Relaxed structures from a DFT study of CHCHCHCHCHCHO adsorbed on Rh(111)

They can include metastable forms and reference structures, such as a clean host or a free molecule. Learned potentials proposed many of the starting structures, and made any amorphous part.

A slab (C6H6ORh64), relaxed in rev-vdW-DF2 with the first 32 atoms held:
77
Lattice="10.7803 0 0 -5.3901 9.336 0 0 0 22.5" pbc="T T F"
Rh 0 1.556 6
Rh 2.695 1.556 6
Rh 5.39 1.556 6
Rh 8.085 1.556 6
Rh -1.347 3.89 6
Rh 1.347 3.89 6
Rh 4.043 3.89 6
Rh 6.738 3.89 6
Rh -2.695 6.224 6
Rh 0 6.224 6
Rh 2.695 6.224 6
Rh 5.39 6.224 6
Rh -4.043 8.558 6
Rh -1.348 8.558 6
Rh 1.348 8.558 6
Rh 4.043 8.558 6
Rh 1.347 0.778 8.2
Rh 4.043 0.778 8.2
Rh 6.738 0.778 8.2
Rh 9.433 0.778 8.2
Rh 0 3.112 8.2
Rh 2.695 3.112 8.2
Rh 5.39 3.112 8.2
Rh 8.085 3.112 8.2
Rh -1.347 5.446 8.2
Rh 1.347 5.446 8.2
Rh 4.043 5.446 8.2
Rh 6.738 5.446 8.2
Rh -2.695 7.78 8.2
Rh 0 7.78 8.2
Rh 2.695 7.78 8.2
Rh 5.39 7.78 8.2
Rh 0.002 0.009 10.383
Rh 2.685 0.013 10.355
Rh 5.38 0 10.364
Rh 8.086 0.021 10.388
Rh -1.343 2.331 10.386
Rh 1.346 2.326 10.367
Rh 4.042 2.333 10.361
Rh 6.745 2.332 10.369
Rh -2.687 4.663 10.381
Rh -0.019 4.653 10.381
Rh 2.676 4.663 10.363
Rh 5.394 4.67 10.358
Rh -4.047 7.021 10.39
Rh -1.357 7.007 10.365
Rh 1.336 6.999 10.358
Rh 4.037 7.016 10.358
Rh 5.373 1.563 12.513
Rh 1.368 3.91 12.514
Rh 4.025 3.892 12.523
Rh 6.686 3.927 12.508
Rh -2.701 6.22 12.531
Rh -0.012 6.226 12.524
Rh 2.684 6.224 12.522
Rh 5.37 6.23 12.526
Rh -1.33 8.536 12.548
Rh 1.332 8.541 12.517
Rh 4.011 8.528 12.518
Rh -0.009 1.561 12.608
Rh 2.724 1.563 12.603
Rh 8.032 1.56 12.589
Rh -1.379 3.892 12.712
Rh -4.05 8.534 12.672
C 2.474 0.282 14.132
O 8.069 1.96 14.592
C 0.263 2.392 14.62
C 1.187 0.019 14.707
C 0.071 0.967 14.677
C 8.599 3.163 14.736
H -2.04 9.181 14.661
H 1.289 2.753 14.786
C -0.772 3.414 14.764
H 9.889 0.599 15.042
H 7.934 3.952 15.131
H -0.453 4.363 15.207
H -4.296 8.531 15.428

A slab (C6H6ORh64), relaxed in rev-vdW-DF2 with the first 32 atoms held:
77
Lattice="10.7803 0 0 -5.3901 9.336 0 0 0 22.5" pbc="T T F"
Rh 0 1.556 6
Rh 2.695 1.556 6
Rh 5.39 1.556 6
Rh 8.085 1.556 6
Rh -1.347 3.89 6
Rh 1.347 3.89 6
Rh 4.043 3.89 6
Rh 6.738 3.89 6
Rh -2.695 6.224 6
Rh 0 6.224 6
Rh 2.695 6.224 6
Rh 5.39 6.224 6
Rh -4.043 8.558 6
Rh -1.348 8.558 6
Rh 1.348 8.558 6
Rh 4.043 8.558 6
Rh 1.347 0.778 8.2
Rh 4.043 0.778 8.2
Rh 6.738 0.778 8.2
Rh 9.433 0.778 8.2
Rh 0 3.112 8.2
Rh 2.695 3.112 8.2
Rh 5.39 3.112 8.2
Rh 8.085 3.112 8.2
Rh -1.347 5.446 8.2
Rh 1.347 5.446 8.2
Rh 4.043 5.446 8.2
Rh 6.738 5.446 8.2
Rh -2.695 7.78 8.2
Rh 0 7.78 8.2
Rh 2.695 7.78 8.2
Rh 5.39 7.78 8.2
Rh 2.658 0.005 10.413
Rh 10.771 0 10.354
Rh 1.343 2.349 10.366
Rh 4.034 2.348 10.356
Rh 6.725 2.335 10.352
Rh 9.427 2.339 10.353
Rh 0.011 4.666 10.384
Rh 2.696 4.679 10.379
Rh 5.386 4.683 10.369
Rh 8.076 4.672 10.361
Rh -1.357 6.998 10.366
Rh 1.351 6.997 10.372
Rh 4.032 6.987 10.393
Rh 6.715 6.998 10.375
Rh -0.01 9.334 10.358
Rh 2.712 9.316 10.391
Rh 5.408 1.534 12.523
Rh -0.044 1.599 12.505
Rh 8.064 1.577 12.52
Rh -1.373 3.893 12.529
Rh 6.728 3.872 12.522
Rh -2.69 6.208 12.523
Rh -0.053 6.255 12.52
Rh -1.371 8.562 12.526
Rh 1.31 8.589 12.52
Rh 2.695 1.529 12.551
Rh 4.064 3.838 12.588
Rh 1.311 3.898 12.649
Rh -4.075 8.588 12.575
Rh 4.044 8.613 12.568
Rh 5.379 6.153 12.658
Rh 2.63 6.286 12.651
C 2.839 3.341 14.085
O 5.497 8.361 14.344
H 2.903 2.336 14.58
C 5.693 7.052 14.614
C 1.931 4.261 14.702
C 2.066 5.715 14.717
C 4.625 6.106 14.715
C 3.234 6.541 14.689
H 3.068 7.586 14.977
H 1.163 6.224 15.078
H 6.669 6.809 15.055
H 4.866 5.133 15.152
H 1.191 3.859 15.408

A slab (C6H6ORh64), relaxed in rev-vdW-DF2 with the first 32 atoms held:
77
Lattice="10.7803 0 0 -5.3901 9.336 0 0 0 22.5" pbc="T T F"
Rh 0 1.556 6
Rh 2.695 1.556 6
Rh 5.39 1.556 6
Rh 8.085 1.556 6
Rh -1.347 3.89 6
Rh 1.347 3.89 6
Rh 4.043 3.89 6
Rh 6.738 3.89 6
Rh -2.695 6.224 6
Rh 0 6.224 6
Rh 2.695 6.224 6
Rh 5.39 6.224 6
Rh -4.043 8.558 6
Rh -1.348 8.558 6
Rh 1.348 8.558 6
Rh 4.043 8.558 6
Rh 1.347 0.778 8.2
Rh 4.043 0.778 8.2
Rh 6.738 0.778 8.2
Rh 9.433 0.778 8.2
Rh 0 3.112 8.2
Rh 2.695 3.112 8.2
Rh 5.39 3.112 8.2
Rh 8.085 3.112 8.2
Rh -1.347 5.446 8.2
Rh 1.347 5.446 8.2
Rh 4.043 5.446 8.2
Rh 6.738 5.446 8.2
Rh -2.695 7.78 8.2
Rh 0 7.78 8.2
Rh 2.695 7.78 8.2
Rh 5.39 7.78 8.2
Rh 0.013 0.019 10.411
Rh 2.688 0.01 10.408
Rh 5.377 0.003 10.363
Rh 8.079 0.008 10.358
Rh -1.342 2.331 10.362
Rh 1.352 2.333 10.371
Rh 4.026 2.327 10.375
Rh 6.725 2.34 10.359
Rh -2.685 4.672 10.376
Rh 0.004 4.662 10.372
Rh 2.687 4.663 10.357
Rh 5.381 4.68 10.36
Rh -4.041 7.022 10.381
Rh -1.363 7.013 10.37
Rh 1.336 7.005 10.356
Rh 4.04 7.011 10.358
Rh 5.387 1.545 12.52
Rh 8.024 1.561 12.517
Rh -1.395 3.899 12.531
Rh 4.061 3.911 12.51
Rh 6.72 3.919 12.521
Rh 0.029 6.216 12.519
Rh 2.683 6.227 12.52
Rh 5.354 6.227 12.522
Rh 1.334 8.553 12.525
Rh 3.994 8.552 12.523
Rh -0.099 1.58 12.558
Rh 1.33 3.907 12.605
Rh -2.696 6.24 12.613
Rh -1.333 8.517 12.647
Rh 2.729 1.579 12.65
Rh -4.117 8.597 12.692
C -2.154 7.459 14.189
O -0.152 2.403 14.454
C 0.977 3.125 14.58
C 2.543 1.051 14.708
C 2.271 2.455 14.695
C -3.445 7.938 14.672
C -3.842 9.31 14.731
H -1.489 6.92 14.885
H 3.079 3.108 15.041
H 3.545 0.769 15.055
H 0.569 0.202 15.162
H 0.867 4.064 15.153
H -4.09 7.212 15.185

A slab (C6H6ORh64), relaxed in rev-vdW-DF2 with the first 32 atoms held:
77
Lattice="10.7803 0 0 -5.3901 9.336 0 0 0 22.5" pbc="T T F"
Rh 0 1.556 6
Rh 2.695 1.556 6
Rh 5.39 1.556 6
Rh 8.085 1.556 6
Rh -1.347 3.89 6
Rh 1.347 3.89 6
Rh 4.043 3.89 6
Rh 6.738 3.89 6
Rh -2.695 6.224 6
Rh 0 6.224 6
Rh 2.695 6.224 6
Rh 5.39 6.224 6
Rh -4.043 8.558 6
Rh -1.348 8.558 6
Rh 1.348 8.558 6
Rh 4.043 8.558 6
Rh 1.347 0.778 8.2
Rh 4.043 0.778 8.2
Rh 6.738 0.778 8.2
Rh 9.433 0.778 8.2
Rh 0 3.112 8.2
Rh 2.695 3.112 8.2
Rh 5.39 3.112 8.2
Rh 8.085 3.112 8.2
Rh -1.347 5.446 8.2
Rh 1.347 5.446 8.2
Rh 4.043 5.446 8.2
Rh 6.738 5.446 8.2
Rh -2.695 7.78 8.2
Rh 0 7.78 8.2
Rh 2.695 7.78 8.2
Rh 5.39 7.78 8.2
Rh 1.342 7.002 10.35
Rh 2.695 0.005 10.372
Rh 5.383 0.004 10.36
Rh 8.085 0.003 10.363
Rh -1.338 2.346 10.388
Rh 1.341 2.343 10.372
Rh 4.013 2.318 10.39
Rh 6.725 2.329 10.362
Rh -2.684 4.672 10.405
Rh -0.005 4.666 10.372
Rh 2.673 4.656 10.382
Rh 5.382 4.663 10.359
Rh -4.042 7 10.357
Rh -1.348 7.007 10.363
Rh 4.039 7.001 10.354
Rh -5.376 9.335 10.387
Rh -0.055 1.528 12.54
Rh 5.38 1.539 12.525
Rh 8.055 1.543 12.521
Rh 4.053 3.893 12.518
Rh 6.701 3.875 12.525
Rh 0.03 6.249 12.51
Rh 2.703 6.244 12.512
Rh 5.357 6.21 12.518
Rh 4.018 8.541 12.532
Rh 1.333 8.562 12.529
Rh 2.67 1.555 12.631
Rh -1.385 3.885 12.596
Rh -2.709 6.191 12.552
Rh -4.076 8.537 12.635
Rh -1.319 8.527 12.618
Rh 1.352 3.947 12.672
C -2.562 7.945 14.078
C 1.3 1.982 14.542
H 0.248 1.593 14.589
O -0.936 3.858 14.603
H -2.53 6.933 14.57
C 2.337 1.009 14.665
C 0.304 4.281 14.711
C -3.442 8.913 14.657
C 1.444 3.405 14.751
H 0.458 5.324 15.048
H 3.285 1.284 15.146
H 2.37 3.784 15.195
H -4.199 8.591 15.388

A slab (C6H6ORh64), relaxed in rev-vdW-DF2 with the first 32 atoms held:
77
Lattice="10.7803 0 0 -5.3901 9.336 0 0 0 22.5" pbc="T T F"
Rh 0 1.556 6
Rh 2.695 1.556 6
Rh 5.39 1.556 6
Rh 8.085 1.556 6
Rh -1.347 3.89 6
Rh 1.347 3.89 6
Rh 4.043 3.89 6
Rh 6.738 3.89 6
Rh -2.695 6.224 6
Rh 0 6.224 6
Rh 2.695 6.224 6
Rh 5.39 6.224 6
Rh -4.043 8.558 6
Rh -1.348 8.558 6
Rh 1.348 8.558 6
Rh 4.043 8.558 6
Rh 1.347 0.778 8.2
Rh 4.043 0.778 8.2
Rh 6.738 0.778 8.2
Rh 9.433 0.778 8.2
Rh 0 3.112 8.2
Rh 2.695 3.112 8.2
Rh 5.39 3.112 8.2
Rh 8.085 3.112 8.2
Rh -1.347 5.446 8.2
Rh 1.347 5.446 8.2
Rh 4.043 5.446 8.2
Rh 6.738 5.446 8.2
Rh -2.695 7.78 8.2
Rh 0 7.78 8.2
Rh 2.695 7.78 8.2
Rh 5.39 7.78 8.2
Rh 2.692 0.005 10.36
Rh 8.078 0.007 10.373
Rh 1.338 2.314 10.392
Rh 4.061 2.318 10.393
Rh 6.731 2.321 10.371
Rh 9.438 2.309 10.388
Rh -0.005 4.664 10.355
Rh 2.693 4.664 10.362
Rh 5.379 4.672 10.359
Rh 8.08 4.659 10.358
Rh -1.347 7.011 10.368
Rh 1.343 7.006 10.355
Rh 4.034 7.032 10.391
Rh 6.73 7.009 10.361
Rh 0.001 9.332 10.371
Rh 5.377 9.332 10.384
Rh 2.685 1.563 12.523
Rh 8.055 1.596 12.525
Rh -1.356 3.909 12.518
Rh 1.342 3.891 12.525
Rh 4.025 3.909 12.533
Rh 6.719 3.94 12.516
Rh -2.71 6.214 12.525
Rh -0.004 6.173 12.508
Rh 2.688 6.201 12.53
Rh 5.38 6.23 12.53
Rh -4.011 8.527 12.519
Rh 0.008 1.55 12.603
Rh -1.351 8.532 12.618
Rh 1.309 8.489 12.606
Rh 5.373 1.608 12.696
Rh 3.989 8.564 12.713
C -0.002 8.636 14.154
O -0.081 1.028 14.582
C 7.866 1.316 14.599
C 8.51 0 14.679
C 5.331 0.674 14.652
C 6.436 1.58 14.733
C 4.559 9.275 14.719
H -0.123 7.804 14.87
H 8.496 2.127 14.992
H 2.577 8.489 15.108
H 4.441 0.958 15.23
H 6.206 2.547 15.194
H 5.031 8.419 15.228
